Relaxed structures: Os(0001) on Hf-ended SrHfO3(101) (orthorhombic perovskite structure)

The metal film is strained to fit the substrate, and the learned potential PET-MAD placed it. DFT then relaxed the substrate's upper half and the film's two nearest planes, with the rest of the film rigid.

The interface (24 Hf, 72 O, 84 Os and 24 Sr atoms), relaxed in r2SCAN+rVV10:
204
Lattice="0 -8.1393 0 16.3127 0 0 0 0 30.2619" pbc="T T F"
O 6.045 -7.808 5.519
O 14.201 -7.808 5.519
O 6.045 -4.402 5.519
O 14.201 -4.402 5.519
O 2.281 -3.724 5.5
O 10.437 -3.724 5.5
O 2.281 -0.348 5.5
O 10.438 -0.348 5.5
Sr 0.369 -2.035 5.574
Sr 4.061 -2.036 5.59
Sr 8.526 -2.035 5.574
Sr 12.217 -2.036 5.59
Sr 4.154 -6.105 5.717
Sr 7.92 -6.105 5.688
Sr 12.31 -6.105 5.717
Sr 16.077 -6.105 5.688
O 1.788 -6.105 7.154
O 9.945 -6.105 7.154
O 0.062 -3.698 7.348
O 8.219 -3.698 7.348
O 0.062 -0.373 7.348
O 8.219 -0.373 7.348
O 5.749 -2.035 7.35
O 13.905 -2.035 7.35
Hf 2.1 -8.119 7.498
Hf 10.256 -8.119 7.498
Hf 2.1 -4.091 7.498
Hf 6.171 -4.058 7.513
Hf 10.256 -4.091 7.498
Hf 14.327 -4.058 7.513
Hf 6.171 -0.013 7.513
Hf 14.327 -0.013 7.513
O 4.136 -7.763 7.739
O 12.293 -7.763 7.739
O 4.136 -4.447 7.739
O 12.293 -4.447 7.739
O 6.572 -6.105 7.79
O 14.728 -6.105 7.79
O 2.399 -2.035 7.832
O 10.555 -2.035 7.832
Sr 0.141 -2.035 9.475
Sr 4.247 -2.035 9.549
Sr 8.297 -2.035 9.475
Sr 12.403 -2.035 9.549
O 1.866 -7.838 9.585
O 10.022 -7.838 9.585
O 1.866 -4.372 9.585
O 10.022 -4.372 9.585
O 6.409 -3.755 9.592
O 14.565 -3.755 9.592
O 6.409 -0.316 9.592
O 14.565 -0.316 9.592
Sr 4.013 -6.105 9.701
Sr 8.139 -6.105 9.743
Sr 12.169 -6.105 9.701
Sr 16.295 -6.105 9.743
O 5.968 -6.104 11.273
O 14.128 -6.117 11.31
O 9.964 -2.036 11.342
O 4.116 -3.791 11.373
O 12.304 -3.811 11.372
O 1.748 -2.029 11.405
O 4.11 -0.28 11.393
O 12.305 -0.25 11.391
Hf 2.079 -8.132 11.619
Hf 2.087 -4.06 11.624
Hf 6.166 -4.06 11.607
Hf 10.254 -4.062 11.608
Hf 14.332 -4.074 11.621
Hf 6.172 -0.001 11.607
Hf 10.244 -0.017 11.604
Hf 14.34 -0.028 11.617
O 8.207 -7.892 11.837
O 8.208 -4.308 11.83
O 0.051 -7.847 11.896
O 2.4 -6.094 11.874
O 10.533 -6.107 11.861
O 0.054 -4.353 11.953
O 14.555 -2.054 11.999
O 6.346 -2.032 11.972
Sr 4.231 -1.982 13.52
O 5.816 -7.794 13.646
O 5.857 -4.431 13.646
O 10.542 -3.699 13.647
Sr 8.319 -2.056 13.554
Sr 12.379 -2.06 13.594
O 10.575 -0.36 13.643
O 14.112 -7.864 13.717
Sr 12.232 -6.194 13.686
Sr 8.112 -6.084 13.653
O 13.992 -4.478 13.704
O 2.402 -3.654 13.706
Sr 0.17 -2.039 13.659
O 2.273 -0.309 13.721
Sr 4.084 -6.086 13.756
Sr 16.204 -6.137 13.787
O 8.193 -0.037 14.942
O 8.199 -4.03 15.004
O 14.374 -2.081 15.104
O 2.01 -6.065 15.169
O 10.268 -6.091 15.168
O 6.054 -2.048 15.158
O 0.052 -4.043 15.339
Hf 10.098 -8.115 15.595
Hf 10.134 -4.072 15.621
Hf 6.269 -4.036 15.618
Hf 6.29 -0.053 15.602
Hf 2.151 -8.046 15.716
Hf 2.104 -4.108 15.657
Hf 14.305 -4.008 15.658
Hf 14.243 -0.14 15.73
O 0.049 -0.008 15.796
O 4.264 -7.791 15.99
O 14.112 -6.227 15.995
O 6.684 -6.127 16.023
O 4.253 -4.526 15.991
O 12.159 -3.66 16.006
O 9.75 -2.01 16.043
O 12.132 -0.293 15.973
O 2.363 -1.927 16.07
Os 0.04 -8.096 18.128
Os 4.628 -7.732 18.133
Os 7.02 -6.16 18.096
Os 9.385 -1.885 18.101
Os 11.769 -0.304 18.137
Os 14.049 -6.786 18.177
Os 4.631 -4.91 18.154
Os 11.763 -3.118 18.195
Os 2.361 -1.264 18.221
Os 9.351 -7.306 18.282
Os 2.331 -6.544 18.296
Os 11.642 -5.788 18.298
Os 0.064 -5.347 18.3
Os 9.336 -4.64 18.298
Os 7.077 -3.423 18.292
Os 0.025 -2.702 18.297
Os 4.771 -2.261 18.3
Os 14.056 -1.534 18.288
Os 7.039 -0.794 18.276
Os 14.086 -4.174 18.392
Os 2.294 -3.908 18.397
Os 1.585 -7.964 20.33
Os 6.252 -7.545 20.312
Os 10.916 -7.18 20.34
Os 15.574 -6.787 20.323
Os 3.946 -6.374 20.34
Os 6.251 -4.862 20.32
Os 10.921 -1.732 20.28
Os 3.928 -0.931 20.325
Os 13.256 -0.163 20.341
Os 8.577 -5.993 20.394
Os 13.241 -5.621 20.403
Os 1.591 -5.252 20.413
Os 10.919 -4.435 20.358
Os 15.59 -4.046 20.409
Os 3.948 -3.664 20.383
Os 8.605 -3.257 20.399
Os 13.239 -2.871 20.415
Os 1.595 -2.504 20.413
Os 6.256 -2.121 20.384
Os 15.581 -1.32 20.353
Os 8.596 -0.568 20.372
Os 0.049 -8.083 22.525
Os 4.71 -7.695 22.525
Os 9.371 -7.308 22.525
Os 14.032 -6.92 22.525
Os 2.38 -6.532 22.525
Os 7.04 -6.145 22.525
Os 11.701 -5.757 22.525
Os 0.049 -5.37 22.525
Os 4.71 -4.982 22.525
Os 9.371 -4.595 22.525
Os 14.032 -4.207 22.525
Os 2.38 -3.819 22.525
Os 7.04 -3.432 22.525
Os 11.701 -3.044 22.525
Os 0.049 -2.657 22.525
Os 4.71 -2.269 22.525
Os 9.371 -1.881 22.525
Os 14.032 -1.494 22.525
Os 2.38 -1.106 22.525
Os 7.04 -0.719 22.525
Os 11.701 -0.331 22.525
Os 1.603 -7.954 24.681
Os 6.264 -7.566 24.681
Os 10.924 -7.178 24.681
Os 15.585 -6.791 24.681
Os 3.933 -6.403 24.681
Os 8.594 -6.016 24.681
Os 13.255 -5.628 24.681
Os 1.603 -5.241 24.681
Os 6.264 -4.853 24.681
Os 10.924 -4.465 24.681
Os 15.585 -4.078 24.681
Os 3.933 -3.69 24.681
Os 8.594 -3.303 24.681
Os 13.255 -2.915 24.681
Os 1.603 -2.527 24.681
Os 6.264 -2.14 24.681
Os 10.924 -1.752 24.681
Os 15.585 -1.365 24.681
Os 3.933 -0.977 24.681
Os 8.594 -0.59 24.681
Os 13.255 -0.202 24.681

The substrate's slab alone (24 Hf, 72 O and 24 Sr atoms), relaxed in r2SCAN+rVV10:
120
Lattice="0 -8.1393 0 16.3127 0 0 0 0 30.2619" pbc="T T F"
O 6.045 -7.808 5.519
O 14.201 -7.808 5.519
O 6.045 -4.402 5.519
O 14.201 -4.402 5.519
O 2.281 -3.724 5.5
O 10.437 -3.724 5.5
O 2.281 -0.348 5.5
O 10.438 -0.348 5.5
Sr 0.369 -2.035 5.574
Sr 4.061 -2.036 5.59
Sr 8.526 -2.035 5.574
Sr 12.217 -2.036 5.59
Sr 4.154 -6.105 5.717
Sr 7.92 -6.105 5.688
Sr 12.31 -6.105 5.717
Sr 16.077 -6.105 5.688
O 1.788 -6.105 7.154
O 9.945 -6.105 7.154
O 0.062 -3.698 7.348
O 8.219 -3.698 7.348
O 0.062 -0.373 7.348
O 8.219 -0.373 7.348
O 5.749 -2.035 7.35
O 13.905 -2.035 7.35
Hf 2.1 -8.119 7.498
Hf 10.256 -8.119 7.498
Hf 2.1 -4.091 7.498
Hf 6.171 -4.058 7.513
Hf 10.256 -4.091 7.498
Hf 14.327 -4.058 7.513
Hf 6.171 -0.013 7.513
Hf 14.327 -0.013 7.513
O 4.136 -7.763 7.739
O 12.293 -7.763 7.739
O 4.136 -4.447 7.739
O 12.293 -4.447 7.739
O 6.572 -6.105 7.79
O 14.728 -6.105 7.79
O 2.399 -2.035 7.832
O 10.555 -2.035 7.832
Sr 0.141 -2.035 9.475
Sr 4.247 -2.035 9.549
Sr 8.297 -2.035 9.475
Sr 12.403 -2.035 9.549
O 1.866 -7.838 9.585
O 10.022 -7.838 9.585
O 1.866 -4.372 9.585
O 10.022 -4.372 9.585
O 6.409 -3.755 9.592
O 14.565 -3.755 9.592
O 6.409 -0.316 9.592
O 14.565 -0.316 9.592
Sr 4.013 -6.105 9.701
Sr 8.139 -6.105 9.743
Sr 12.169 -6.105 9.701
Sr 16.295 -6.105 9.743
O 5.948 -6.104 11.267
O 14.104 -6.104 11.267
O 4.13 -3.784 11.392
O 12.287 -3.784 11.392
O 1.767 -2.034 11.365
O 9.923 -2.034 11.365
O 4.131 -0.284 11.391
O 12.287 -0.284 11.391
Hf 2.082 -4.062 11.611
Hf 6.18 -4.064 11.605
Hf 10.239 -4.062 11.611
Hf 14.337 -4.064 11.605
Hf 2.082 -0.006 11.611
Hf 6.18 -0.004 11.605
Hf 10.239 -0.006 11.611
Hf 14.337 -0.004 11.605
O 0.053 -7.83 11.862
O 8.209 -7.83 11.862
O 2.426 -6.104 11.901
O 10.583 -6.104 11.901
O 0.053 -4.377 11.862
O 8.209 -4.377 11.862
O 6.386 -2.034 12.01
O 14.542 -2.034 12.01
O 5.926 -7.823 13.66
O 14.083 -7.823 13.66
O 5.925 -4.379 13.66
O 14.081 -4.379 13.66
O 2.293 -3.724 13.673
O 10.45 -3.724 13.673
Sr 4.247 -2.034 13.676
Sr 12.404 -2.034 13.676
O 2.293 -0.345 13.673
O 10.449 -0.345 13.673
Sr 0.014 -6.103 13.838
Sr 8.171 -6.103 13.838
Sr 0.102 -2.034 13.752
Sr 8.259 -2.034 13.752
Sr 4.054 -6.103 13.876
Sr 12.21 -6.103 13.876
O 2.03 -6.103 15.45
O 10.187 -6.103 15.45
O 0.045 -4.026 15.396
O 8.201 -4.026 15.396
O 6.149 -2.033 15.4
O 14.306 -2.033 15.4
O 0.045 -0.04 15.395
O 8.202 -0.04 15.395
Hf 6.145 -8.102 15.587
Hf 14.302 -8.102 15.587
Hf 6.145 -4.102 15.588
Hf 14.302 -4.102 15.588
Hf 2.103 -4.004 15.608
Hf 10.259 -4.004 15.608
Hf 2.103 -0.063 15.608
Hf 10.259 -0.063 15.608
O 4.123 -8.089 15.781
O 12.279 -8.089 15.781
O 4.123 -4.116 15.782
O 12.279 -4.116 15.782
O 6.286 -6.102 15.916
O 14.442 -6.102 15.916
O 2.033 -2.033 16.039
O 10.19 -2.033 16.039

The strained film alone (84 Os atoms), relaxed in r2SCAN+rVV10:
84
Lattice="0 -8.1393 0 16.3127 0 0 0 0 30.2619" pbc="T T F"
Os 4.425 -8.015 18.289
Os 9.085 -7.628 18.289
Os 13.746 -7.24 18.289
Os 2.094 -6.852 18.289
Os 6.755 -6.465 18.289
Os 11.416 -6.077 18.289
Os 16.076 -5.69 18.289
Os 4.425 -5.302 18.289
Os 9.085 -4.914 18.289
Os 13.746 -4.527 18.289
Os 2.094 -4.139 18.289
Os 6.755 -3.752 18.289
Os 11.416 -3.364 18.289
Os 16.076 -2.976 18.289
Os 4.425 -2.589 18.289
Os 9.085 -2.201 18.289
Os 13.746 -1.814 18.289
Os 2.094 -1.426 18.289
Os 6.755 -1.039 18.289
Os 11.416 -0.651 18.289
Os 16.076 -0.263 18.289
Os 5.98 -7.857 20.393
Os 10.64 -7.469 20.393
Os 15.301 -7.082 20.393
Os 3.649 -6.694 20.393
Os 8.31 -6.307 20.393
Os 12.971 -5.919 20.393
Os 1.319 -5.531 20.393
Os 5.98 -5.144 20.393
Os 10.64 -4.756 20.393
Os 15.301 -4.369 20.393
Os 3.649 -3.981 20.393
Os 8.31 -3.594 20.393
Os 12.971 -3.206 20.393
Os 1.319 -2.818 20.393
Os 5.98 -2.431 20.393
Os 10.64 -2.043 20.393
Os 15.301 -1.656 20.393
Os 3.649 -1.268 20.393
Os 8.31 -0.88 20.393
Os 12.971 -0.493 20.393
Os 1.319 -0.105 20.393
Os 4.432 -8.012 22.552
Os 9.093 -7.625 22.552
Os 13.753 -7.237 22.552
Os 2.102 -6.849 22.552
Os 6.762 -6.462 22.552
Os 11.423 -6.074 22.552
Os 16.084 -5.687 22.552
Os 4.432 -5.299 22.552
Os 9.093 -4.912 22.552
Os 13.753 -4.524 22.552
Os 2.102 -4.136 22.552
Os 6.762 -3.749 22.552
Os 11.423 -3.361 22.552
Os 16.084 -2.974 22.552
Os 4.432 -2.586 22.552
Os 9.093 -2.198 22.552
Os 13.753 -1.811 22.552
Os 2.102 -1.423 22.552
Os 6.762 -1.036 22.552
Os 11.423 -0.648 22.552
Os 16.084 -0.261 22.552
Os 5.986 -7.883 24.708
Os 10.646 -7.495 24.708
Os 15.307 -7.108 24.708
Os 3.655 -6.72 24.708
Os 8.316 -6.333 24.708
Os 12.977 -5.945 24.708
Os 1.325 -5.558 24.708
Os 5.986 -5.17 24.708
Os 10.646 -4.782 24.708
Os 15.307 -4.395 24.708
Os 3.655 -4.007 24.708
Os 8.316 -3.62 24.708
Os 12.977 -3.232 24.708
Os 1.325 -2.844 24.708
Os 5.986 -2.457 24.708
Os 10.646 -2.069 24.708
Os 15.307 -1.682 24.708
Os 3.655 -1.294 24.708
Os 8.316 -0.907 24.708
Os 12.977 -0.519 24.708
Os 1.325 -0.131 24.708
